Relaxed crystal structures

LaPd12 (I4/mmm), relaxed in r2SCAN:
{"group": "I4/mmm", "cell": {"a": 9.068, "c": 5.243}, "sites": [["La", "2a", 0, 0, 0], ["Pd", "8f", 0.25, 0.25, 0.25], ["Pd", "8i", 0.3519, 0, 0], ["Pd", "8j", 0.2797, 0.5, 0]]}

Pd4CuGa (Cmmm), relaxed in r2SCAN:
{"group": "Cmmm", "cell": {"a": 4.076, "b": 10.214, "c": 4.065}, "sites": [["Pd", "4i", 0, 0.3455, 0], ["Pd", "4j", 0, 0.1545, 0.5], ["Cu", "2a", 0, 0, 0], ["Ga", "2c", 0.5, 0, 0.5]]}

LiPd6As (I4/mmm), relaxed in r2SCAN:
{"group": "I4/mmm", "cell": {"a": 4.017, "c": 14.15}, "sites": [["Li", "2a", 0, 0, 0], ["Pd", "4e", 0, 0, 0.2528], ["Pd", "8g", 0, 0.5, 0.1118], ["As", "2b", 0, 0, 0.5]]}

Sr2Pd6As (C2/m), relaxed in r2SCAN:
{"group": "C2/m", "cell": {"a": 10.106, "b": 5.761, "c": 6.129, "beta": 105.48}, "sites": [["Sr", "4i", 0.3637, 0, 0.1706], ["Pd", "4i", 0.1165, 0, 0.69], ["Pd", "8j", 0.1408, 0.254, 0.3125], ["As", "2a", 0, 0, 0]]}

Sr2Pd6As (Fm-3m), relaxed in r2SCAN:
{"group": "Fm-3m", "cell": {"a": 8.846}, "sites": [["Sr", "8c", 0.25, 0.25, 0.25], ["Pd", "24e", 0.276, 0, 0], ["As", "4a", 0, 0, 0]]}

Sr2Pd6As (Immm), no spin, relaxed in r2SCAN:
{"group": "Immm", "cell": {"a": 6.537, "b": 5.978, "c": 8.838}, "sites": [["Sr", "4j", 0.5, 0, 0.2653], ["Pd", "4i", 0, 0, 0.2771], ["Pd", "8n", 0.2875, 0.2613, 0], ["As", "2a", 0, 0, 0]]}

La2Pd6As (Fm-3m), relaxed in r2SCAN:
{"group": "Fm-3m", "cell": {"a": 8.867}, "sites": [["La", "8c", 0.25, 0.25, 0.25], ["Pd", "24e", 0.277, 0, 0], ["As", "4a", 0, 0, 0]]}

LiPd6As (P4/mmm), relaxed in r2SCAN:
{"group": "P4/mmm", "cell": {"a": 3.906, "c": 7.706}, "sites": [["Li", "1a", 0, 0, 0], ["As", "1b", 0, 0, 0.5], ["Pd", "1c", 0.5, 0.5, 0], ["Pd", "1d", 0.5, 0.5, 0.5], ["Pd", "4i", 0, 0.5, 0.2496]]}
